Relaxed point defects in ZnTa2O6 (P42/mnm)

Each is one defect in a periodic cell, named by the atoms that it adds and removes. Nearby atoms may have rearranged, and its site needn't be the most stable one. Unless it was free, the lattice is the bulk crystal's, which may come from another functional.

One O vacancy (O59Ta20Zn10), relaxed in r2SCAN:
89
Lattice="0 4.7392 9.1889 -4.7392 -9.4783 0 18.9566 14.2175 0" pbc="T T T"
O 1.496 -3.273 0.006
O 3.288 -1.476 0.003
Zn 4.719 0.035 0.002
O 6.195 1.465 0.001
O 7.983 3.259 0
Zn 9.478 4.723 0.005
O 10.931 6.22 0.002
O 12.761 7.98 0.002
Zn 14.209 9.462 0.018
Ta 2.41 -2.36 1.542
Ta 7.128 2.336 1.539
Ta 16.577 11.833 1.503
O -0.978 -3.812 1.623
O 3.734 0.95 1.623
O 5.669 3.744 1.609
O 10.429 3.741 1.622
O 8.518 5.69 1.628
O 13.282 5.743 1.588
Ta 11.801 7.13 1.553
O 10.44 8.522 1.622
O 15.176 8.489 1.641
O 13.226 10.427 1.635
O 1.018 -1.015 1.709
Ta 2.409 2.431 1.661
O -1.427 -1.414 2.956
O 3.376 -1.43 2.981
Ta -0.026 -0.034 2.956
O 1.397 1.389 2.971
O 6.12 1.405 2.972
O 3.34 3.335 3.046
O 8.053 3.334 2.965
Ta 4.801 4.766 3.032
O 6.174 6.117 2.981
O 10.892 6.107 2.958
O 12.796 8.071 2.972
O 15.599 10.846 2.957
Ta 4.722 0.019 3.077
Ta 9.476 4.71 3.06
Ta 14.206 9.462 3.114
Zn 16.53 11.798 4.538
O -3.859 -5.653 4.613
O -0.894 -3.85 4.583
O 0.898 -0.91 4.58
O 3.837 0.882 4.606
Zn 2.344 2.356 4.636
Zn 7.121 2.354 4.602
O 5.641 3.836 4.594
O 8.577 5.629 4.587
Zn 7.116 7.118 4.599
Zn 11.846 7.087 4.601
O 10.372 8.572 4.594
O 13.312 10.362 4.611
O 15.086 13.295 4.592
O 18.07 15.114 4.583
O -1.408 -1.403 6.133
Ta 0.04 0.025 6.06
Ta 4.718 4.726 6.112
Ta 9.458 4.752 6.149
O 1.426 1.368 6.222
O 3.371 3.306 6.219
O 8.055 3.335 6.222
O 6.119 6.132 6.222
O 10.868 6.117 6.207
O 8.057 8.069 6.223
O 12.794 8.064 6.228
Ta 9.49 9.434 6.162
Ta 14.196 9.452 6.223
O 10.89 10.852 6.234
O 15.613 10.869 6.218
Ta -2.31 -2.314 7.528
O 1.017 3.724 7.479
O 0.921 -0.993 7.566
O -0.979 0.915 7.561
O 3.779 0.95 7.559
O 5.7 3.782 7.573
O 3.736 5.69 7.566
O 8.484 5.699 7.56
Ta 7.069 7.106 7.644
O 10.436 8.474 7.569
O 13.28 10.482 7.602
Ta 11.807 11.865 7.639
O 15.181 13.234 7.551
Ta 2.384 2.366 7.669
Ta 11.871 7.067 7.668
O -1.573 -1.592 9.188
Zn 0.023 0.004 9.167
Zn 14.637 10.648 9.184
O 15.651 15.635 9.185
O 17.44 17.401 9.183
